Relaxed structures: Fm-3m KCl(100) on F-43m InAs(100)

2 cells of KCl(100) on 2 of InAs(100), with [010] along [001]; the film is strained by −2.5% and −2.5% in the plane and +0.7% along its normal. The learned potential PET-MAD placed the film on the substrate, for up to three pairs of terminations. DFT then relaxed up to 6 Å on each side of the interface, with the rest of the substrate held and the rest of the film rigid, and the same atoms of each slab alone.

The interface (16 As, 12 Cl, 16 In and 12 K atoms), relaxed in r2SCAN+rVV10:
56
Lattice="4.3047 4.3047 0 -4.3047 4.3047 0 0 0 53.76" pbc="T T F"
In -4.298 4.301 6.63
As -1.806 4.308 6.755
As 1.816 4.307 6.755
In -2.152 2.154 8.354
In 2.153 2.156 8.356
As 0 2.145 9.891
As 0 6.464 9.892
In 0 0 11.4
In 0 4.305 11.4
As -2.152 4.305 12.922
As 2.152 4.305 12.922
In -2.152 2.152 14.444
In 2.152 2.152 14.444
As 0 2.152 15.966
As 0 6.457 15.966
In 0 0 17.488
In 0 4.305 17.488
As -2.152 4.305 19.01
As 2.152 4.305 19.01
In -2.152 2.152 20.532
In 2.152 2.152 20.532
As 0 2.152 22.054
As 0 6.457 22.054
In 0 0 23.576
In 0 4.305 23.576
As -2.146 4.3 25.093
As 2.144 4.3 25.083
In 2.115 2.158 26.615
In 2.114 6.441 26.615
As -0.023 1.819 28.201
As -0.023 6.775 28.206
In -0.134 4.296 28.619
Cl -1.42 4.285 31.249
K 0.55 1.948 31.474
K 0.549 6.621 31.481
Cl 2.503 4.285 31.567
Cl 0.551 2.056 34.599
K -1.544 4.265 34.555
K 2.647 4.268 34.61
Cl 0.548 6.476 34.603
K 0.552 2.106 37.723
Cl -1.601 4.258 37.723
Cl 2.704 4.258 37.723
K 0.552 6.411 37.723
Cl 0.552 2.106 40.865
K -1.601 4.258 40.865
K 2.704 4.258 40.865
Cl 0.552 6.411 40.865
K 0.558 2.111 44.003
Cl -1.596 4.263 44.004
Cl 2.709 4.263 44.004
K 0.558 6.415 44.003
Cl 0.551 2.109 47.139
K -1.601 4.261 47.116
K 2.704 4.261 47.116
Cl 0.551 6.414 47.139

The strained slab of Fm-3m KCl(100) alone (12 Cl and 12 K atoms), relaxed in r2SCAN+rVV10:
24
Lattice="4.3047 4.3047 0 -4.3047 4.3047 0 0 0 28.8" pbc="T T F"
K 0.547 2.106 6.582
Cl -1.607 4.257 6.561
Cl 2.702 4.256 6.552
K 0.547 6.41 6.584
Cl 0.545 2.1 9.694
K -1.599 4.253 9.689
K 2.694 4.253 9.696
Cl 0.546 6.408 9.696
K 0.55 2.099 12.832
Cl -1.603 4.251 12.832
Cl 2.702 4.251 12.832
K 0.549 6.404 12.832
Cl 0.55 2.099 15.974
K -1.603 4.251 15.974
K 2.702 4.251 15.974
Cl 0.549 6.404 15.974
K 0.556 2.103 19.112
Cl -1.598 4.255 19.113
Cl 2.706 4.255 19.113
K 0.556 6.408 19.112
Cl 0.548 2.102 22.248
K -1.603 4.254 22.225
K 2.701 4.254 22.225
Cl 0.548 6.407 22.248

The interface (16 As, 12 Cl, 16 In and 12 K atoms), relaxed in r2SCAN+rVV10:
56
Lattice="4.3047 4.3047 0 -4.3047 4.3047 0 0 0 57.6" pbc="T T F"
As 2.148 4.309 7.001
In 2.151 2.656 8.917
In 2.152 5.948 8.932
As 0.004 2.158 10.371
As -0.005 6.462 10.37
In -4.281 4.311 11.919
In -0.024 4.31 11.919
As -2.152 4.305 13.431
As 2.152 4.305 13.431
In -2.152 2.152 14.953
In 2.152 2.152 14.953
As 0 2.152 16.475
As 0 6.457 16.475
In 0 0 17.997
In 0 4.305 17.997
As -2.152 4.305 19.519
As 2.152 4.305 19.519
In -2.152 2.152 21.041
In 2.152 2.152 21.041
As 0 2.152 22.563
As 0 6.457 22.563
In 0 0 24.085
In 0 4.305 24.085
As -2.152 4.305 25.606
As 2.152 4.305 25.606
In 2.147 2.167 27.129
In 2.147 6.442 27.131
As -0.004 2.154 28.675
As -0.007 6.458 28.675
In -3.805 4.306 30.143
In -0.516 4.306 30.142
As -2.16 4.287 32.064
K 2.12 2.12 34.876
Cl -0.008 4.282 34.87
Cl 4.248 4.282 34.861
K 2.12 6.444 34.873
Cl 2.111 2.12 38.004
K -0.034 4.28 38.001
K 4.256 4.279 37.997
Cl 2.111 6.439 38.002
K 2.112 2.124 41.136
Cl -0.041 4.277 41.136
Cl 4.264 4.277 41.136
K 2.112 6.429 41.136
Cl 2.112 2.124 44.278
K -0.041 4.277 44.278
K 4.264 4.277 44.278
Cl 2.112 6.429 44.278
K 2.118 2.129 47.417
Cl -0.036 4.281 47.417
Cl 4.269 4.281 47.417
K 2.118 6.434 47.417
K -0.041 4.28 50.529
K 4.263 4.28 50.529
Cl 2.11 2.127 50.553
Cl 2.11 6.432 50.553
